Relaxed structures from a DFT study of Ga on In's site next to N on O's site in In2O3 (Ia-3); on the In site with 6 O at 2.18 Å

They can include metastable forms, forms that only their symmetry keeps from distorting, and reference structures, such as a clean host or a free molecule. Many lattices were held, and may come from another functional. Learned potentials proposed many of the starting structures, and made any amorphous part.

A supercell with the defect (1 Ga, 63 In, 1 N and 95 O atoms, charge -1), relaxed in r2SCAN:
160
Lattice="0 -10.157 -10.157 0 -10.157 10.157 -10.157 0 10.157" pbc="T T T"
In -2.155 -10.177 -7.665
O -0.964 -11.583 -6.443
O -1.423 -8.816 -6.065
In -2.536 -12.352 -5.091
In -0.002 -10.154 -5.088
O -1.427 -13.898 -4.113
O -3.652 -8.817 -4.111
O -4.109 -11.586 -3.741
O -1.343 -11.125 -3.668
O -0.971 -6.505 -3.736
In -0.003 -12.7 -2.889
In -2.189 -15.252 -2.53
In -2.885 -10.16 -2.543
In -2.203 -5.082 -2.54
In -5.087 -12.696 -2.195
In -0.002 -7.617 -2.194
O -3.74 -14.271 -1.425
O -6.421 -11.139 -1.433
O -1.341 -9.195 -1.429
O -0.977 -3.679 -1.35
O -0.976 -13.807 -1.344
O -4.109 -8.74 -1.344
O -1.438 -16.589 -0.955
O -3.652 -11.501 -0.969
O -1.424 -6.428 -0.965
In -2.54 -13.041 -0.002
In -7.656 -12.32 -0.027
In -5.083 -10.166 0.001
In 0 -10.157 -0.002
In -2.542 -7.966 0
In -5.086 -5.087 0.002
In -0.003 -5.072 0
In -2.512 -2.853 -0.006
O -1.324 -1.281 0.866
O -3.647 -16.593 0.968
O -1.423 -11.499 0.968
O -6.447 -8.823 1.002
O -3.649 -6.419 0.974
O -0.896 -18.961 1.314
O -4.11 -13.816 1.342
O -6.066 -11.598 1.338
O -0.959 -8.73 1.337
O -4.102 -3.648 1.337
O -1.344 -14.261 1.424
O -8.851 -11.049 1.369
O -3.718 -9.196 1.421
O -6.436 -6.064 1.413
O -1.339 -4.081 1.425
In -5.074 -7.618 2.201
In -2.88 -15.241 2.536
In -7.287 -10.15 2.519
In -2.189 -10.156 2.542
In -2.875 -5.07 2.536
In -5.083 -12.695 2.878
In -10.152 -7.632 2.862
In -5.076 -2.538 2.88
O -3.724 -0.965 3.64
O -4.111 -16.659 3.737
O -1.341 -16.207 3.654
O -6.419 -14.266 3.654
O -9.194 -13.797 3.72
O -0.96 -11.577 3.735
O -3.735 -11.128 3.655
O -8.807 -9.188 3.665
O -4.102 -6.501 3.739
O -1.339 -6.043 3.658
O -6.42 -4.107 3.657
O -6.042 -8.73 3.752
O -3.655 -13.894 4.109
O -6.507 -11.493 4.104
O -1.424 -8.812 4.103
O -8.734 -6.421 4.121
O -3.654 -3.737 4.109
In -2.537 -17.437 5.073
In -10.153 -15.241 5.084
In -5.081 -15.236 5.08
In -7.622 -13.036 5.07
In -2.537 -12.354 5.08
In -5.077 -10.157 5.081
In -7.615 -7.959 5.081
In -2.528 -7.277 5.091
In -10.156 -5.077 5.082
In -5.078 -5.08 5.078
In -7.623 -2.867 5.096
In -5.081 0 5.08
O -6.507 -16.572 6.042
O -1.422 -13.892 6.05
O -8.738 -11.494 6.042
O -3.648 -8.821 6.055
O -6.501 -6.42 6.054
O -6.051 -13.81 6.421
O -4.112 -11.582 6.426
O -9.193 -8.733 6.423
O -0.961 -6.516 6.448
O -6.045 -3.656 6.418
O -6.425 -19.35 6.504
O -3.739 -16.21 6.5
O -8.813 -14.257 6.486
O -1.349 -11.126 6.486
O -6.421 -9.189 6.508
O -3.737 -6.048 6.503
O -8.819 -4.104 6.512
In -5.093 -17.78 7.277
In -0.002 -12.673 7.301
In -5.074 -7.621 7.279
In -7.279 -15.235 7.626
In -7.965 -10.157 7.615
In -2.872 -10.17 7.639
In -7.276 -5.074 7.621
In -10.146 -17.822 8.021
In -5.08 -12.703 7.966
O -8.82 -16.134 8.74
O -3.735 -14.27 8.739
O -6.429 -11.122 8.734
O -8.818 -6.047 8.734
O -6.049 -16.662 8.816
O -9.195 -11.582 8.809
O -1.359 -9.301 8.824
O -4.118 -8.734 8.819
O -6.049 -6.503 8.817
O -9.284 -1.417 8.886
O -6.496 -13.885 9.194
O -3.678 -11.512 9.199
O -8.732 -8.814 9.19
O -6.512 -3.737 9.192
N -8.834 -19.017 9.275
Ga -10.103 -20.26 10.145
In -7.663 -17.492 10.153
In -10.155 -15.232 10.157
In -7.619 -12.351 10.156
In -5.081 -10.154 10.155
In -2.505 -8.004 10.169
In -7.619 -7.27 10.159
In -5.078 -5.081 10.157
O -8.733 -13.877 11.135
O -6.498 -8.81 11.123
O -8.727 -3.727 11.118
O -9.207 -16.619 11.528
O -6.047 -11.576 11.5
O -9.193 -6.493 11.495
O -8.813 -11.118 11.574
O -3.725 -9.2 11.584
O -6.421 -6.046 11.583
In -10.13 -2.494 12.308
In -10.152 -12.694 12.355
In -5.069 -7.621 12.35
In -7.958 -15.236 12.697
In -7.271 -10.154 12.692
In -7.964 -5.066 12.692
In -10.153 -7.616 13.039
O -8.814 -9.189 13.788
O -9.185 -13.804 13.904
O -6.043 -8.732 13.891
O -6.502 -11.499 14.265
O -8.729 -6.414 14.257
In -10.144 -10.155 15.24
In -7.623 -7.964 15.239
O -8.722 -11.483 16.248
O -9.211 -8.703 16.52
In -8.007 -10.088 17.858
